Relaxed surfaces of NiFeAl5 (Cmcm)

Miller indices refer to the conventional cell with roughly a = 7.6 Å, b = 13.2 Å, c = 7.6 Å. A slab's termination, or an adsorbate's site, needn't be the most stable one. Unless it was free, the lattice is the bulk crystal's, which may come from another functional.

A (001) slab (80 Al, 16 Fe and 16 Ni atoms), relaxed in r2SCAN:
112
Lattice="7.661 0 0 0.0381 13.2472 0 0 0 29.187" pbc="T T F"
Al 7.652 13.198 7.089
Al 5.559 1.248 7.734
Al 5.68 7.682 7.71
Al 0.094 10.773 7.682
Al 2.11 1.177 7.755
Al 3.889 4.501 7.769
Al 1.983 7.758 7.757
Ni 7.652 8.718 8.731
Ni 3.825 2.324 8.798
Al 1.493 3.571 8.849
Al 7.661 6.127 8.818
Fe 0.013 1.657 8.925
Al 6.241 3.618 8.864
Al 5.343 10.13 8.853
Al 2.457 10.194 8.865
Fe 1.471 12.399 8.945
Al 3.857 12.712 8.919
Ni 6.237 12.381 8.98
Ni 2.365 5.795 9.058
Fe 5.309 5.814 9.074
Fe 3.855 8.278 9.066
Al 2.263 1.302 10.362
Al 5.386 1.345 10.402
Al 3.872 4.038 10.445
Al 6.095 7.913 10.382
Al 1.588 7.959 10.418
Al 0.06 10.59 10.369
Al 0.009 0.002 10.796
Al 3.85 6.633 10.879
Al 7.643 2.567 11.259
Al 6.072 5.326 11.304
Al 1.646 5.367 11.349
Al 3.828 9.2 11.287
Al 2.241 11.93 11.259
Al 5.508 11.979 11.317
Al 3.848 0.429 12.694
Ni 1.472 0.849 12.689
Fe 6.214 0.84 12.688
Al 2.31 3.112 12.726
Al 5.353 3.086 12.724
Ni 0.015 4.413 12.724
Fe 3.838 4.96 12.747
Al 0.033 7.067 12.742
Fe 2.394 7.451 12.749
Al 1.54 9.7 12.712
Al 6.158 9.727 12.707
Ni 3.864 11.04 12.709
Fe 7.69 11.57 12.69
Ni 5.321 7.471 12.758
Al 7.645 2.566 14.144
Al 1.649 5.36 14.117
Al 2.25 11.936 14.135
Al 5.507 11.984 14.075
Al 6.061 5.321 14.166
Al 3.829 9.193 14.157
Al 3.847 6.628 14.625
Al 0.041 13.243 14.562
Al 5.449 1.303 15.021
Al 3.866 4.057 15.043
Al 0.059 10.678 15.031
Al 2.2 1.263 15.07
Al 1.637 7.935 15.052
Al 6.042 7.887 15.112
Fe 0.011 1.664 16.44
Fe 1.494 12.42 16.438
Ni 6.228 12.4 16.429
Al 3.855 12.804 16.445
Ni 3.835 2.211 16.463
Al 1.54 3.512 16.461
Al 6.157 3.538 16.463
Ni 2.377 5.775 16.498
Fe 5.296 5.784 16.499
Al 7.663 6.194 16.493
Fe 3.858 8.301 16.497
Ni 7.684 8.831 16.478
Al 5.391 10.144 16.48
Al 2.347 10.171 16.475
Al 2.204 1.256 17.838
Al 5.439 1.297 17.883
Al 3.868 4.057 17.928
Al 1.646 7.941 17.928
Al 6.04 7.891 17.87
Al 0.06 10.671 17.9
Al 0.038 13.238 18.308
Al 3.841 6.622 18.391
Al 7.638 2.586 18.742
Al 1.586 5.322 18.825
Al 6.124 5.279 18.785
Al 3.827 9.281 18.818
Al 2.299 11.912 18.769
Al 5.454 11.958 18.805
Ni 1.484 0.829 20.129
Fe 6.202 0.81 20.113
Fe 7.693 11.593 20.121
Fe 2.416 7.472 20.242
Ni 5.311 7.49 20.207
Al 5.27 3.005 20.323
Al 2.357 3.053 20.338
Fe 3.836 4.967 20.262
Al 0.03 7.159 20.268
Al 1.43 9.676 20.322
Al 6.205 9.741 20.334
Al 3.849 0.497 20.369
Ni 0.025 4.3 20.389
Ni 3.896 11.153 20.457
Al 7.622 2.122 21.418
Al 1.74 5.447 21.432
Al 1.905 12.113 21.43
Al 5.952 5.375 21.453
Al 3.794 9.098 21.505
Al 5.868 12.189 21.477
Al 3.897 6.673 22.098

A (001) slab (40 Al, 8 Fe and 8 Ni atoms), relaxed in r2SCAN with the first 22 atoms held:
56
Lattice="7.642 0 0 3.821 6.6401 0 0 0 28.7438" pbc="T T F"
Al 3.821 4.107 11.328
Ni 7.642 1.699 12.713
Ni 3.821 2.216 12.713
Al 6.106 3.557 12.713
Al 9.178 3.557 12.713
Fe 5.263 5.802 12.713
Fe 10.021 5.802 12.713
Al 7.642 6.17 12.713
Al 3.821 4.107 14.097
Al 2.236 1.264 14.15
Al 5.406 1.264 14.15
Al 0 0 14.594
Al 6.057 5.376 15.037
Al 9.227 5.376 15.037
Al 7.642 2.533 15.09
Al 3.821 0.47 16.474
Fe 1.442 0.838 16.474
Fe 6.2 0.838 16.474
Al 2.285 3.083 16.474
Al 5.357 3.083 16.474
Ni 7.642 4.424 16.474
Ni 3.821 4.942 16.474
Al 3.821 6.569 7.032
Al 7.642 2.38 7.747
Al 5.957 5.478 7.719
Al 9.327 5.478 7.719
Ni 7.642 4.403 8.848
Al 3.821 0.581 8.902
Al 2.333 3.061 8.911
Al 5.309 3.061 8.911
Fe 1.418 0.821 8.969
Fe 6.224 0.821 8.969
Ni 3.821 4.966 8.996
Al 7.642 2.577 10.383
Al 6.101 5.362 10.417
Al 9.183 5.362 10.417
Al 7.642 0.009 10.832
Al 2.237 1.265 11.273
Al 5.405 1.265 11.273
Al 7.642 2.538 17.87
Al 6.063 5.367 17.921
Al 9.221 5.367 17.921
Al 3.821 6.636 18.355
Al 2.288 1.297 18.808
Al 5.354 1.297 18.808
Al 3.821 4.028 18.85
Ni 7.642 1.705 20.169
Fe 5.267 5.795 20.154
Fe 10.017 5.795 20.154
Al 6.15 3.58 20.399
Al 9.134 3.58 20.399
Al 7.642 6.059 20.376
Ni 3.821 2.235 20.508
Al 1.919 1.058 21.456
Al 5.723 1.058 21.456
Al 3.821 4.496 21.496

A (010) slab (40 Al, 8 Fe and 8 Ni atoms), relaxed in r2SCAN:
56
Lattice="7.5235 0 0 0 7.642 0 0 0 27.4203" pbc="T T F"
Al 3.915 0 7.071
Al 5.63 3.821 7.657
Fe 5.585 1.458 8.067
Fe 5.585 6.184 8.067
Al 0.37 2.248 8.264
Al 3.342 2.271 8.283
Al 0.37 5.394 8.264
Al 3.342 5.371 8.283
Ni 1.94 0 8.807
Ni 1.852 3.821 9.201
Al 7.058 0 9.38
Al 4.214 0 9.658
Al 5.665 2.299 10.214
Al 5.665 5.343 10.214
Al 1.848 1.544 10.606
Al 1.848 6.098 10.606
Al 3.245 3.821 11.149
Al 0.497 3.821 11.159
Ni 5.69 0 11.458
Ni 5.639 3.821 12.069
Al 4.211 1.572 12.434
Al 4.211 6.07 12.434
Al 7.091 1.581 12.467
Al 7.091 6.06 12.467
Fe 1.885 2.382 12.876
Fe 1.885 5.26 12.876
Al 1.888 0 13.21
Al 0.004 3.821 13.719
Al 3.766 3.821 13.701
Al 5.65 0 14.211
Fe 5.646 2.382 14.544
Fe 5.646 5.26 14.544
Al 0.45 1.572 14.986
Al 3.329 1.581 14.954
Al 0.45 6.07 14.986
Al 3.329 6.06 14.954
Ni 1.877 3.821 15.351
Ni 1.928 0 15.962
Al 4.259 3.821 16.261
Al 7.007 3.821 16.271
Al 5.61 1.544 16.814
Al 5.61 6.098 16.814
Al 1.903 2.299 17.206
Al 1.903 5.343 17.206
Al 0.452 0 17.762
Al 3.296 0 18.04
Ni 5.614 3.821 18.22
Ni 5.702 0 18.614
Al 7.103 2.271 19.137
Al 7.103 5.371 19.137
Al 4.132 2.248 19.157
Al 4.132 5.394 19.157
Fe 1.824 1.458 19.354
Fe 1.824 6.184 19.354
Al 1.868 3.821 19.763
Al 0.153 0 20.349

A (130) slab (60 Al, 12 Fe and 12 Ni atoms), relaxed in r2SCAN:
84
Lattice="7.5235 0 0 0 13.2473 0 0 0 26.5659" pbc="T T F"
Fe 5.643 0.664 7.342
Ni 1.881 12.453 7.408
Al 4.183 11.899 7.792
Al 7.102 11.899 7.792
Al 0.384 1.235 7.868
Al 3.378 1.235 7.868
Al 5.643 2.945 7.985
Al 1.881 10.153 8.019
Al 3.796 6.616 9.239
Al 7.49 6.616 9.239
Al 0.366 3.971 9.325
Al 3.396 3.971 9.325
Ni 1.881 2.216 9.41
Al 4.162 9.216 9.368
Al 7.123 9.216 9.368
Ni 5.643 11.027 9.428
Fe 5.643 4.858 9.477
Fe 1.881 8.287 9.5
Al 5.643 0.367 9.559
Al 1.881 12.787 9.618
Ni 1.881 5.771 10.902
Fe 5.643 7.428 10.853
Al 5.643 3.067 10.994
Al 1.881 10.147 10.977
Al 0.495 1.273 11.097
Al 3.267 1.273 11.097
Al 4.201 11.894 11.096
Al 7.084 11.894 11.096
Al 4.257 5.352 11.553
Al 7.028 5.352 11.553
Al 0.457 7.878 11.568
Al 3.305 7.878 11.568
Al 1.881 3.536 11.736
Al 5.643 9.653 11.753
Ni 5.643 0.815 11.883
Fe 1.881 12.397 11.928
Al 5.643 7.045 13.249
Fe 1.881 1.666 13.276
Al 4.213 2.576 13.3
Al 7.072 2.576 13.3
Ni 5.643 4.465 13.284
Al 1.881 6.158 13.317
Ni 1.881 8.738 13.282
Al 0.451 10.627 13.266
Al 3.311 10.627 13.266
Fe 5.643 11.537 13.29
Al 0 13.225 13.283
Al 3.762 13.225 13.283
Fe 5.643 0.806 14.638
Ni 1.881 12.388 14.683
Al 1.881 3.55 14.813
Al 5.643 9.667 14.83
Al 4.219 5.326 14.998
Al 7.067 5.326 14.998
Al 0.495 7.851 15.013
Al 3.266 7.851 15.013
Al 0.439 1.309 15.47
Al 3.322 1.309 15.47
Al 4.257 11.93 15.469
Al 7.028 11.93 15.469
Al 5.643 3.056 15.589
Al 1.881 10.137 15.572
Fe 1.881 5.775 15.712
Ni 5.643 7.432 15.663
Al 5.643 0.416 16.948
Al 1.881 12.836 17.007
Ni 1.881 2.176 17.138
Fe 5.643 4.917 17.065
Fe 1.881 8.345 17.089
Al 0.4 3.987 17.198
Al 3.362 3.987 17.198
Al 4.128 9.233 17.241
Al 7.157 9.233 17.241
Ni 5.643 10.988 17.156
Al 0.034 6.587 17.327
Al 3.728 6.587 17.327
Al 5.643 3.051 18.547
Al 1.881 10.258 18.581
Al 4.146 11.968 18.697
Al 7.14 11.968 18.697
Al 0.421 1.304 18.774
Al 3.34 1.304 18.774
Ni 5.643 0.75 19.158
Fe 1.881 12.54 19.224

A (110) slab (40 Al, 8 Fe and 8 Ni atoms), relaxed in r2SCAN:
56
Lattice="7.5235 0 0 0 7.661 0 0 0 27.3872" pbc="T T F"
Al 3.628 0 7.076
Al 1.853 3.793 7.642
Fe 1.903 1.45 8.04
Ni 1.938 6.148 8.072
Al 7.079 5.46 8.232
Al 7.1 2.202 8.268
Al 4.176 2.255 8.277
Al 4.24 5.4 8.252
Fe 5.618 7.649 8.723
Ni 5.662 3.817 9.223
Al 0.457 7.655 9.455
Al 3.345 7.653 9.654
Al 1.873 2.316 10.19
Al 1.873 5.306 10.23
Al 5.674 6.111 10.541
Al 5.663 1.502 10.581
Al 4.224 3.796 11.113
Al 7.075 3.796 11.12
Ni 1.855 7.651 11.455
Fe 1.882 3.801 12.085
Al 0.44 1.591 12.413
Al 3.319 1.587 12.389
Al 0.487 6.02 12.435
Al 3.272 6.025 12.416
Ni 5.643 5.287 12.834
Fe 5.644 2.369 12.858
Al 5.644 0 13.23
Al 0 3.812 13.7
Al 3.761 3.811 13.688
Al 1.882 7.623 14.157
Fe 1.883 5.254 14.529
Ni 1.881 2.336 14.553
Al 4.249 1.602 14.952
Al 7.033 1.598 14.971
Al 4.202 6.031 14.975
Al 7.081 6.036 14.998
Fe 5.644 3.822 15.302
Ni 5.617 7.633 15.932
Al 0.462 3.827 16.274
Al 3.313 3.827 16.268
Al 1.912 1.512 16.847
Al 1.901 6.121 16.806
Al 5.635 2.317 17.157
Al 5.635 5.307 17.197
Al 7.106 7.631 17.733
Al 4.219 7.629 17.933
Ni 1.9 3.806 18.164
Fe 1.856 7.635 18.664
Al 0.479 2.223 19.136
Al 0.414 5.367 19.11
Al 3.338 5.421 19.119
Al 3.317 2.163 19.155
Ni 5.699 1.475 19.315
Fe 5.665 6.173 19.348
Al 5.615 3.83 19.745
Al 7.389 7.623 20.311

A (100) slab (60 Al, 12 Fe and 12 Ni atoms), relaxed in r2SCAN:
84
Lattice="7.5235 0 0 0 13.2803 0 0 0 26.5406" pbc="T T F"
Fe 1.881 0.689 7.363
Fe 5.643 12.591 7.363
Al 4.137 1.299 7.826
Al 7.148 1.299 7.826
Al 0.375 11.981 7.826
Al 3.386 11.981 7.826
Al 1.881 2.968 7.992
Al 5.643 10.312 7.992
Al 4.204 4.032 9.347
Al 7.081 4.032 9.347
Al 0 6.64 9.306
Al 3.762 6.64 9.306
Al 0.442 9.248 9.347
Al 3.319 9.248 9.347
Ni 5.643 2.178 9.406
Ni 1.881 11.102 9.406
Ni 1.881 4.887 9.453
Ni 5.643 8.394 9.453
Al 1.881 0.446 9.581
Al 5.643 12.834 9.581
Fe 5.643 5.791 10.804
Fe 1.881 7.489 10.804
Al 1.881 3.074 11.011
Al 5.643 10.206 11.011
Al 4.205 1.296 11.072
Al 7.08 1.296 11.072
Al 0.443 11.984 11.072
Al 3.319 11.984 11.072
Al 0.462 5.39 11.586
Al 3.299 5.39 11.586
Al 4.224 7.89 11.586
Al 7.061 7.89 11.586
Al 5.643 3.583 11.691
Al 1.881 9.698 11.691
Fe 1.881 0.807 11.901
Fe 5.643 12.473 11.901
Al 0 0 13.27
Al 3.762 0 13.27
Ni 5.643 1.738 13.27
Al 0.498 2.576 13.27
Al 3.264 2.576 13.27
Ni 1.881 4.495 13.27
Al 5.643 6.168 13.27
Al 1.881 7.112 13.27
Ni 5.643 8.785 13.27
Al 4.26 10.704 13.27
Al 7.025 10.704 13.27
Ni 1.881 11.543 13.27
Fe 1.881 0.807 14.64
Fe 5.643 12.473 14.64
Al 5.643 3.583 14.85
Al 1.881 9.698 14.85
Al 0.462 5.39 14.955
Al 3.299 5.39 14.955
Al 4.224 7.89 14.955
Al 7.061 7.89 14.955
Al 4.205 1.296 15.469
Al 7.08 1.296 15.469
Al 1.881 3.074 15.53
Al 5.643 10.206 15.53
Al 0.443 11.984 15.469
Al 3.319 11.984 15.469
Fe 5.643 5.791 15.737
Fe 1.881 7.489 15.737
Al 1.881 0.446 16.96
Al 5.643 12.834 16.96
Ni 5.643 2.178 17.135
Ni 1.881 4.887 17.088
Ni 5.643 8.394 17.088
Ni 1.881 11.102 17.135
Al 4.204 4.032 17.193
Al 7.081 4.032 17.193
Al 0 6.64 17.235
Al 3.762 6.64 17.235
Al 0.442 9.248 17.193
Al 3.319 9.248 17.193
Al 1.881 2.968 18.549
Al 5.643 10.312 18.549
Al 4.137 1.299 18.715
Al 7.148 1.299 18.715
Al 0.375 11.981 18.715
Al 3.386 11.981 18.715
Fe 1.881 0.689 19.178
Fe 5.643 12.591 19.178
